Relaxed structures from a DFT study of Ag on Ge's site in Ge (Fd-3m)

They can include metastable forms and reference structures, such as a clean host or a free molecule. Learned potentials proposed many of the starting structures, and made any amorphous part.

A periodic cell (AgGe215, charge +1), relaxed in HSE06:
216
Lattice="-16.9712 0.0001 0 -0.0001 16.9732 0 0 0 -16.9735" pbc="T T T"
Ge -16.267 0.704 -16.263
Ge -10.612 0.71 -16.268
Ge -4.945 0.708 -16.269
Ge -13.44 3.536 -16.269
Ge -7.774 3.534 -16.268
Ge -2.119 3.54 -16.263
Ge -10.601 6.357 -16.274
Ge -4.949 6.366 -16.265
Ge -13.402 9.184 -16.288
Ge -7.788 9.192 -16.275
Ge -2.118 9.203 -16.251
Ge -16.267 12.014 -16.251
Ge -10.598 12.025 -16.275
Ge -4.983 12.033 -16.288
Ge -13.436 14.851 -16.265
Ge -7.784 14.86 -16.274
Ge -16.261 6.386 -16.246
Ge -2.125 14.831 -16.246
Ge -12.03 2.12 -14.852
Ge -6.356 2.124 -14.852
Ge -0.707 2.122 -14.851
Ge -9.196 4.941 -14.855
Ge -3.53 4.96 -14.851
Ge -12.008 7.777 -14.855
Ge -6.386 7.768 -14.863
Ge -14.8 10.617 -14.873
Ge -9.193 10.609 -14.857
Ge -3.586 10.6 -14.873
Ge -12 13.449 -14.863
Ge -6.378 13.44 -14.855
Ge -14.856 16.257 -14.851
Ge -9.189 16.276 -14.855
Ge -14.851 4.955 -14.846
Ge -0.693 7.832 -14.8
Ge -0.722 13.385 -14.8
Ge -3.534 16.262 -14.846
Ge -13.443 0.704 -13.437
Ge -7.78 0.718 -13.442
Ge -2.119 0.706 -13.436
Ge -16.266 3.538 -13.436
Ge -10.606 3.526 -13.442
Ge -4.943 3.54 -13.437
Ge -13.402 6.343 -13.447
Ge -7.788 6.356 -13.44
Ge -2.118 6.381 -13.429
Ge -16.143 9.21 -13.422
Ge -10.599 9.193 -13.439
Ge -4.984 9.184 -13.447
Ge -13.401 12.033 -13.447
Ge -7.787 12.024 -13.439
Ge -2.243 12.008 -13.422
Ge -16.267 14.836 -13.429
Ge -10.598 14.861 -13.44
Ge -4.983 14.874 -13.447
Ge -14.853 2.122 -12.023
Ge -9.193 2.122 -12.023
Ge -3.533 2.122 -12.023
Ge -12.007 4.937 -12.015
Ge -6.379 4.936 -12.031
Ge -0.707 4.957 -12.023
Ge -14.8 7.759 -12.015
Ge -9.193 7.775 -12.023
Ge -3.586 7.759 -12.031
Ge -12.009 10.609 -12.023
Ge -6.377 10.609 -12.023
Ag -0.707 10.609 -12.023
Ge -9.193 13.442 -12.023
Ge -14.8 13.458 -12.031
Ge -3.586 13.458 -12.015
Ge -12.007 16.281 -12.031
Ge -6.379 16.281 -12.015
Ge -0.707 16.26 -12.023
Ge -16.266 0.706 -10.61
Ge -10.606 0.718 -10.604
Ge -4.943 0.704 -10.609
Ge -13.443 3.54 -10.609
Ge -7.78 3.526 -10.604
Ge -2.119 3.538 -10.61
Ge -4.983 6.343 -10.598
Ge -16.267 6.381 -10.617
Ge -10.598 6.356 -10.606
Ge -13.401 9.184 -10.599
Ge -7.787 9.193 -10.607
Ge -2.243 9.21 -10.624
Ge -16.142 12.007 -10.624
Ge -10.599 12.024 -10.607
Ge -4.984 12.033 -10.599
Ge -2.119 14.836 -10.617
Ge -13.402 14.874 -10.598
Ge -7.788 14.861 -10.606
Ge -12.03 2.124 -9.193
Ge -6.356 2.12 -9.193
Ge -0.707 2.122 -9.195
Ge -9.189 4.941 -9.19
Ge -14.856 4.96 -9.195
Ge -3.534 4.955 -9.199
Ge -12 7.768 -9.183
Ge -6.378 7.777 -9.191
Ge -0.721 7.832 -9.246
Ge -14.8 10.6 -9.173
Ge -9.193 10.609 -9.189
Ge -3.586 10.617 -9.173
Ge -12.008 13.44 -9.191
Ge -6.386 13.449 -9.182
Ge -0.693 13.385 -9.247
Ge -14.851 16.262 -9.2
Ge -9.196 16.276 -9.19
Ge -3.53 16.257 -9.195
Ge -13.44 0.708 -7.777
Ge -7.774 0.71 -7.778
Ge -2.119 0.704 -7.782
Ge -16.267 3.54 -7.782
Ge -10.612 3.534 -7.778
Ge -4.945 3.536 -7.777
Ge -13.436 6.366 -7.781
Ge -7.784 6.357 -7.772
Ge -2.124 6.386 -7.8
Ge -16.267 9.203 -7.795
Ge -10.598 9.192 -7.771
Ge -4.983 9.184 -7.758
Ge -13.402 12.033 -7.758
Ge -7.788 12.025 -7.771
Ge -2.119 12.014 -7.795
Ge -16.261 14.831 -7.8
Ge -10.601 14.86 -7.772
Ge -4.949 14.851 -7.781
Ge -14.854 2.124 -6.365
Ge -9.193 2.122 -6.366
Ge -3.531 2.12 -6.365
Ge -12.024 4.95 -6.364
Ge -6.36 4.95 -6.364
Ge -0.707 4.962 -6.377
Ge -14.856 7.781 -6.374
Ge -9.189 7.776 -6.356
Ge -3.534 7.785 -6.369
Ge -12.007 10.601 -6.351
Ge -6.379 10.616 -6.351
Ge -0.707 10.608 -6.371
Ge -14.851 13.432 -6.369
Ge -9.196 13.441 -6.356
Ge -3.53 13.436 -6.374
Ge -12.026 16.267 -6.364
Ge -6.361 16.267 -6.364
Ge -0.707 16.255 -6.377
Ge -16.264 0.703 -4.955
Ge -10.607 0.708 -4.95
Ge -7.779 3.536 -4.95
Ge -2.122 3.54 -4.955
Ge -16.267 6.368 -4.954
Ge -4.945 6.363 -4.95
Ge -13.443 9.195 -4.954
Ge -2.119 9.196 -4.952
Ge -16.266 12.021 -4.952
Ge -4.943 12.022 -4.954
Ge -2.119 14.849 -4.955
Ge -13.44 14.854 -4.95
Ge -4.948 0.708 -4.95
Ge -13.437 3.535 -4.95
Ge -10.612 6.363 -4.948
Ge -7.78 9.189 -4.94
Ge -10.606 12.028 -4.94
Ge -7.774 14.854 -4.948
Ge -12.022 2.122 -3.536
Ge -6.364 2.122 -3.536
Ge -0.707 2.122 -3.536
Ge -14.854 4.951 -3.538
Ge -9.193 4.951 -3.536
Ge -3.531 4.951 -3.534
Ge -12.03 7.779 -3.539
Ge -6.356 7.779 -3.534
Ge -0.707 7.781 -3.536
Ge -14.853 10.609 -3.536
Ge -9.193 10.609 -3.536
Ge -3.533 10.608 -3.536
Ge -12.03 13.438 -3.534
Ge -6.356 13.438 -3.539
Ge -0.707 13.436 -3.536
Ge -14.854 16.266 -3.534
Ge -9.193 16.266 -3.536
Ge -3.532 16.266 -3.538
Ge -13.437 0.708 -2.123
Ge -7.779 0.708 -2.122
Ge -2.122 0.703 -2.118
Ge -16.264 3.541 -2.118
Ge -10.607 3.536 -2.122
Ge -4.948 3.535 -2.123
Ge -13.44 6.363 -2.122
Ge -7.774 6.363 -2.124
Ge -2.119 6.368 -2.118
Ge -16.266 9.196 -2.12
Ge -10.606 9.189 -2.132
Ge -4.943 9.195 -2.118
Ge -13.443 12.022 -2.118
Ge -7.78 12.028 -2.132
Ge -2.119 12.021 -2.12
Ge -16.267 14.849 -2.118
Ge -10.612 14.854 -2.124
Ge -4.945 14.854 -2.122
Ge -14.854 2.12 -0.707
Ge -9.193 2.122 -0.707
Ge -3.531 2.124 -0.707
Ge -12.026 4.95 -0.708
Ge -6.361 4.95 -0.708
Ge -0.707 4.962 -0.696
Ge -14.851 7.785 -0.703
Ge -9.196 7.776 -0.717
Ge -3.53 7.781 -0.698
Ge -12.007 10.616 -0.722
Ge -6.379 10.601 -0.722
Ge -0.707 10.608 -0.701
Ge -14.856 13.436 -0.698
Ge -9.189 13.441 -0.717
Ge -3.534 13.432 -0.703
Ge -12.024 16.267 -0.708
Ge -6.36 16.267 -0.708
Ge -0.707 16.255 -0.696

The perfect supercell (Ge216), relaxed in DD-r2SCAN:
216
Lattice="-16.9712 0.0001 0 -0.0001 16.9732 0 0 0 -16.9735" pbc="T T T"
Ge -16.264 0.707 -16.266
Ge -10.607 0.707 -16.266
Ge -4.95 0.707 -16.266
Ge -13.436 3.536 -16.266
Ge -7.778 3.536 -16.266
Ge -2.121 3.536 -16.266
Ge -16.264 6.365 -16.266
Ge -10.607 6.365 -16.266
Ge -4.95 6.365 -16.266
Ge -13.436 9.194 -16.266
Ge -7.779 9.194 -16.266
Ge -2.121 9.194 -16.266
Ge -16.264 12.023 -16.266
Ge -10.607 12.023 -16.266
Ge -4.95 12.023 -16.266
Ge -13.436 14.852 -16.266
Ge -7.779 14.852 -16.266
Ge -2.122 14.852 -16.266
Ge -12.021 2.122 -14.852
Ge -6.364 2.122 -14.852
Ge -0.707 2.122 -14.852
Ge -14.85 4.951 -14.852
Ge -9.193 4.951 -14.852
Ge -3.536 4.951 -14.852
Ge -12.021 7.779 -14.852
Ge -6.364 7.779 -14.852
Ge -0.707 7.779 -14.852
Ge -14.85 10.608 -14.852
Ge -9.193 10.608 -14.852
Ge -3.536 10.608 -14.852
Ge -12.021 13.437 -14.852
Ge -6.364 13.437 -14.852
Ge -0.707 13.437 -14.852
Ge -14.85 16.266 -14.852
Ge -9.193 16.266 -14.852
Ge -3.536 16.266 -14.852
Ge -13.435 0.707 -13.437
Ge -7.778 0.707 -13.437
Ge -2.121 0.707 -13.437
Ge -16.264 3.536 -13.437
Ge -10.607 3.536 -13.437
Ge -4.95 3.536 -13.437
Ge -13.436 6.365 -13.437
Ge -7.778 6.365 -13.437
Ge -2.121 6.365 -13.437
Ge -16.264 9.194 -13.437
Ge -10.607 9.194 -13.437
Ge -4.95 9.194 -13.437
Ge -13.436 12.023 -13.437
Ge -7.779 12.023 -13.437
Ge -2.121 12.023 -13.437
Ge -16.264 14.852 -13.437
Ge -10.607 14.852 -13.437
Ge -4.95 14.852 -13.437
Ge -14.85 2.122 -12.023
Ge -9.193 2.122 -12.023
Ge -3.536 2.122 -12.023
Ge -12.021 4.951 -12.023
Ge -6.364 4.951 -12.023
Ge -0.707 4.951 -12.023
Ge -14.85 7.779 -12.023
Ge -9.193 7.779 -12.023
Ge -3.536 7.779 -12.023
Ge -12.021 10.608 -12.023
Ge -6.364 10.608 -12.023
Ge -0.707 10.608 -12.023
Ge -14.85 13.437 -12.023
Ge -9.193 13.437 -12.023
Ge -3.536 13.437 -12.023
Ge -12.021 16.266 -12.023
Ge -6.364 16.266 -12.023
Ge -0.707 16.266 -12.023
Ge -16.264 0.707 -10.608
Ge -10.607 0.707 -10.608
Ge -4.95 0.707 -10.608
Ge -13.436 3.536 -10.608
Ge -7.778 3.536 -10.608
Ge -2.121 3.536 -10.608
Ge -16.264 6.365 -10.608
Ge -10.607 6.365 -10.608
Ge -4.95 6.365 -10.608
Ge -13.436 9.194 -10.608
Ge -7.779 9.194 -10.608
Ge -2.121 9.194 -10.608
Ge -16.264 12.023 -10.608
Ge -10.607 12.023 -10.608
Ge -4.95 12.023 -10.608
Ge -13.436 14.852 -10.608
Ge -7.779 14.852 -10.608
Ge -2.122 14.852 -10.608
Ge -12.021 2.122 -9.194
Ge -6.364 2.122 -9.194
Ge -0.707 2.122 -9.194
Ge -14.85 4.951 -9.194
Ge -9.193 4.951 -9.194
Ge -3.536 4.951 -9.194
Ge -12.021 7.779 -9.194
Ge -6.364 7.779 -9.194
Ge -0.707 7.779 -9.194
Ge -14.85 10.608 -9.194
Ge -9.193 10.608 -9.194
Ge -3.536 10.608 -9.194
Ge -12.021 13.437 -9.194
Ge -6.364 13.437 -9.194
Ge -0.707 13.437 -9.194
Ge -14.85 16.266 -9.194
Ge -9.193 16.266 -9.194
Ge -3.536 16.266 -9.194
Ge -13.435 0.707 -7.78
Ge -7.778 0.707 -7.78
Ge -2.121 0.707 -7.78
Ge -16.264 3.536 -7.78
Ge -10.607 3.536 -7.78
Ge -4.95 3.536 -7.78
Ge -13.436 6.365 -7.78
Ge -7.778 6.365 -7.78
Ge -2.121 6.365 -7.78
Ge -16.264 9.194 -7.78
Ge -10.607 9.194 -7.78
Ge -4.95 9.194 -7.78
Ge -13.436 12.023 -7.78
Ge -7.779 12.023 -7.78
Ge -2.121 12.023 -7.78
Ge -16.264 14.852 -7.78
Ge -10.607 14.852 -7.78
Ge -4.95 14.852 -7.78
Ge -14.85 2.122 -6.365
Ge -9.193 2.122 -6.365
Ge -3.536 2.122 -6.365
Ge -12.021 4.951 -6.365
Ge -6.364 4.951 -6.365
Ge -0.707 4.951 -6.365
Ge -14.85 7.779 -6.365
Ge -9.193 7.779 -6.365
Ge -3.536 7.779 -6.365
Ge -12.021 10.608 -6.365
Ge -6.364 10.608 -6.365
Ge -0.707 10.608 -6.365
Ge -14.85 13.437 -6.365
Ge -9.193 13.437 -6.365
Ge -3.536 13.437 -6.365
Ge -12.021 16.266 -6.365
Ge -6.364 16.266 -6.365
Ge -0.707 16.266 -6.365
Ge -16.264 0.707 -4.951
Ge -10.607 0.707 -4.951
Ge -4.95 0.707 -4.951
Ge -13.436 3.536 -4.951
Ge -7.778 3.536 -4.951
Ge -2.121 3.536 -4.951
Ge -16.264 6.365 -4.951
Ge -10.607 6.365 -4.951
Ge -4.95 6.365 -4.951
Ge -13.436 9.194 -4.951
Ge -7.779 9.194 -4.951
Ge -2.121 9.194 -4.951
Ge -16.264 12.023 -4.951
Ge -10.607 12.023 -4.951
Ge -4.95 12.023 -4.951
Ge -13.436 14.852 -4.951
Ge -7.779 14.852 -4.951
Ge -2.122 14.852 -4.951
Ge -12.021 2.122 -3.536
Ge -6.364 2.122 -3.536
Ge -0.707 2.122 -3.536
Ge -14.85 4.951 -3.536
Ge -9.193 4.951 -3.536
Ge -3.536 4.951 -3.536
Ge -12.021 7.779 -3.536
Ge -6.364 7.779 -3.536
Ge -0.707 7.779 -3.536
Ge -14.85 10.608 -3.536
Ge -9.193 10.608 -3.536
Ge -3.536 10.608 -3.536
Ge -12.021 13.437 -3.536
Ge -6.364 13.437 -3.536
Ge -0.707 13.437 -3.536
Ge -14.85 16.266 -3.536
Ge -9.193 16.266 -3.536
Ge -3.536 16.266 -3.536
Ge -13.435 0.707 -2.122
Ge -7.778 0.707 -2.122
Ge -2.121 0.707 -2.122
Ge -16.264 3.536 -2.122
Ge -10.607 3.536 -2.122
Ge -4.95 3.536 -2.122
Ge -13.436 6.365 -2.122
Ge -7.778 6.365 -2.122
Ge -2.121 6.365 -2.122
Ge -16.264 9.194 -2.122
Ge -10.607 9.194 -2.122
Ge -4.95 9.194 -2.122
Ge -13.436 12.023 -2.122
Ge -7.779 12.023 -2.122
Ge -2.121 12.023 -2.122
Ge -16.264 14.852 -2.122
Ge -10.607 14.852 -2.122
Ge -4.95 14.852 -2.122
Ge -14.85 2.122 -0.707
Ge -9.193 2.122 -0.707
Ge -3.536 2.122 -0.707
Ge -12.021 4.951 -0.707
Ge -6.364 4.951 -0.707
Ge -0.707 4.951 -0.707
Ge -14.85 7.779 -0.707
Ge -9.193 7.779 -0.707
Ge -3.536 7.779 -0.707
Ge -12.021 10.608 -0.707
Ge -6.364 10.608 -0.707
Ge -0.707 10.608 -0.707
Ge -14.85 13.437 -0.707
Ge -9.193 13.437 -0.707
Ge -3.536 13.437 -0.707
Ge -12.021 16.266 -0.707
Ge -6.364 16.266 -0.707
Ge -0.707 16.266 -0.707

The perfect supercell (Ge216), relaxed in HISS:
216
Lattice="-16.9712 0.0001 0 -0.0001 16.9732 0 0 0 -16.9735" pbc="T T T"
Ge -16.264 0.707 -16.266
Ge -10.607 0.707 -16.266
Ge -4.95 0.707 -16.266
Ge -13.436 3.536 -16.266
Ge -7.778 3.536 -16.266
Ge -2.121 3.536 -16.266
Ge -16.264 6.365 -16.266
Ge -10.607 6.365 -16.266
Ge -4.95 6.365 -16.266
Ge -13.436 9.194 -16.266
Ge -7.779 9.194 -16.266
Ge -2.121 9.194 -16.266
Ge -16.264 12.023 -16.266
Ge -10.607 12.023 -16.266
Ge -4.95 12.023 -16.266
Ge -13.436 14.852 -16.266
Ge -7.779 14.852 -16.266
Ge -2.122 14.852 -16.266
Ge -12.021 2.122 -14.852
Ge -6.364 2.122 -14.852
Ge -0.707 2.122 -14.852
Ge -14.85 4.951 -14.852
Ge -9.193 4.951 -14.852
Ge -3.536 4.951 -14.852
Ge -12.021 7.779 -14.852
Ge -6.364 7.779 -14.852
Ge -0.707 7.779 -14.852
Ge -14.85 10.608 -14.852
Ge -9.193 10.608 -14.852
Ge -3.536 10.608 -14.852
Ge -12.021 13.437 -14.852
Ge -6.364 13.437 -14.852
Ge -0.707 13.437 -14.852
Ge -14.85 16.266 -14.852
Ge -9.193 16.266 -14.852
Ge -3.536 16.266 -14.852
Ge -13.435 0.707 -13.437
Ge -7.778 0.707 -13.437
Ge -2.121 0.707 -13.437
Ge -16.264 3.536 -13.437
Ge -10.607 3.536 -13.437
Ge -4.95 3.536 -13.437
Ge -13.436 6.365 -13.437
Ge -7.778 6.365 -13.437
Ge -2.121 6.365 -13.437
Ge -16.264 9.194 -13.437
Ge -10.607 9.194 -13.437
Ge -4.95 9.194 -13.437
Ge -13.436 12.023 -13.437
Ge -7.779 12.023 -13.437
Ge -2.121 12.023 -13.437
Ge -16.264 14.852 -13.437
Ge -10.607 14.852 -13.437
Ge -4.95 14.852 -13.437
Ge -14.85 2.122 -12.023
Ge -9.193 2.122 -12.023
Ge -3.536 2.122 -12.023
Ge -12.021 4.951 -12.023
Ge -6.364 4.951 -12.023
Ge -0.707 4.951 -12.023
Ge -14.85 7.779 -12.023
Ge -9.193 7.779 -12.023
Ge -3.536 7.779 -12.023
Ge -12.021 10.608 -12.023
Ge -6.364 10.608 -12.023
Ge -0.707 10.608 -12.023
Ge -14.85 13.437 -12.023
Ge -9.193 13.437 -12.023
Ge -3.536 13.437 -12.023
Ge -12.021 16.266 -12.023
Ge -6.364 16.266 -12.023
Ge -0.707 16.266 -12.023
Ge -16.264 0.707 -10.608
Ge -10.607 0.707 -10.608
Ge -4.95 0.707 -10.608
Ge -13.436 3.536 -10.608
Ge -7.778 3.536 -10.608
Ge -2.121 3.536 -10.608
Ge -16.264 6.365 -10.608
Ge -10.607 6.365 -10.608
Ge -4.95 6.365 -10.608
Ge -13.436 9.194 -10.608
Ge -7.779 9.194 -10.608
Ge -2.121 9.194 -10.608
Ge -16.264 12.023 -10.608
Ge -10.607 12.023 -10.608
Ge -4.95 12.023 -10.608
Ge -13.436 14.852 -10.608
Ge -7.779 14.852 -10.608
Ge -2.122 14.852 -10.608
Ge -12.021 2.122 -9.194
Ge -6.364 2.122 -9.194
Ge -0.707 2.122 -9.194
Ge -14.85 4.951 -9.194
Ge -9.193 4.951 -9.194
Ge -3.536 4.951 -9.194
Ge -12.021 7.779 -9.194
Ge -6.364 7.779 -9.194
Ge -0.707 7.779 -9.194
Ge -14.85 10.608 -9.194
Ge -9.193 10.608 -9.194
Ge -3.536 10.608 -9.194
Ge -12.021 13.437 -9.194
Ge -6.364 13.437 -9.194
Ge -0.707 13.437 -9.194
Ge -14.85 16.266 -9.194
Ge -9.193 16.266 -9.194
Ge -3.536 16.266 -9.194
Ge -13.435 0.707 -7.78
Ge -7.778 0.707 -7.78
Ge -2.121 0.707 -7.78
Ge -16.264 3.536 -7.78
Ge -10.607 3.536 -7.78
Ge -4.95 3.536 -7.78
Ge -13.436 6.365 -7.78
Ge -7.778 6.365 -7.78
Ge -2.121 6.365 -7.78
Ge -16.264 9.194 -7.78
Ge -10.607 9.194 -7.78
Ge -4.95 9.194 -7.78
Ge -13.436 12.023 -7.78
Ge -7.779 12.023 -7.78
Ge -2.121 12.023 -7.78
Ge -16.264 14.852 -7.78
Ge -10.607 14.852 -7.78
Ge -4.95 14.852 -7.78
Ge -14.85 2.122 -6.365
Ge -9.193 2.122 -6.365
Ge -3.536 2.122 -6.365
Ge -12.021 4.951 -6.365
Ge -6.364 4.951 -6.365
Ge -0.707 4.951 -6.365
Ge -14.85 7.779 -6.365
Ge -9.193 7.779 -6.365
Ge -3.536 7.779 -6.365
Ge -12.021 10.608 -6.365
Ge -6.364 10.608 -6.365
Ge -0.707 10.608 -6.365
Ge -14.85 13.437 -6.365
Ge -9.193 13.437 -6.365
Ge -3.536 13.437 -6.365
Ge -12.021 16.266 -6.365
Ge -6.364 16.266 -6.365
Ge -0.707 16.266 -6.365
Ge -16.264 0.707 -4.951
Ge -10.607 0.707 -4.951
Ge -4.95 0.707 -4.951
Ge -13.436 3.536 -4.951
Ge -7.778 3.536 -4.951
Ge -2.121 3.536 -4.951
Ge -16.264 6.365 -4.951
Ge -10.607 6.365 -4.951
Ge -4.95 6.365 -4.951
Ge -13.436 9.194 -4.951
Ge -7.779 9.194 -4.951
Ge -2.121 9.194 -4.951
Ge -16.264 12.023 -4.951
Ge -10.607 12.023 -4.951
Ge -4.95 12.023 -4.951
Ge -13.436 14.852 -4.951
Ge -7.779 14.852 -4.951
Ge -2.122 14.852 -4.951
Ge -12.021 2.122 -3.536
Ge -6.364 2.122 -3.536
Ge -0.707 2.122 -3.536
Ge -14.85 4.951 -3.536
Ge -9.193 4.951 -3.536
Ge -3.536 4.951 -3.536
Ge -12.021 7.779 -3.536
Ge -6.364 7.779 -3.536
Ge -0.707 7.779 -3.536
Ge -14.85 10.608 -3.536
Ge -9.193 10.608 -3.536
Ge -3.536 10.608 -3.536
Ge -12.021 13.437 -3.536
Ge -6.364 13.437 -3.536
Ge -0.707 13.437 -3.536
Ge -14.85 16.266 -3.536
Ge -9.193 16.266 -3.536
Ge -3.536 16.266 -3.536
Ge -13.435 0.707 -2.122
Ge -7.778 0.707 -2.122
Ge -2.121 0.707 -2.122
Ge -16.264 3.536 -2.122
Ge -10.607 3.536 -2.122
Ge -4.95 3.536 -2.122
Ge -13.436 6.365 -2.122
Ge -7.778 6.365 -2.122
Ge -2.121 6.365 -2.122
Ge -16.264 9.194 -2.122
Ge -10.607 9.194 -2.122
Ge -4.95 9.194 -2.122
Ge -13.436 12.023 -2.122
Ge -7.779 12.023 -2.122
Ge -2.121 12.023 -2.122
Ge -16.264 14.852 -2.122
Ge -10.607 14.852 -2.122
Ge -4.95 14.852 -2.122
Ge -14.85 2.122 -0.707
Ge -9.193 2.122 -0.707
Ge -3.536 2.122 -0.707
Ge -12.021 4.951 -0.707
Ge -6.364 4.951 -0.707
Ge -0.707 4.951 -0.707
Ge -14.85 7.779 -0.707
Ge -9.193 7.779 -0.707
Ge -3.536 7.779 -0.707
Ge -12.021 10.608 -0.707
Ge -6.364 10.608 -0.707
Ge -0.707 10.608 -0.707
Ge -14.85 13.437 -0.707
Ge -9.193 13.437 -0.707
Ge -3.536 13.437 -0.707
Ge -12.021 16.266 -0.707
Ge -6.364 16.266 -0.707
Ge -0.707 16.266 -0.707
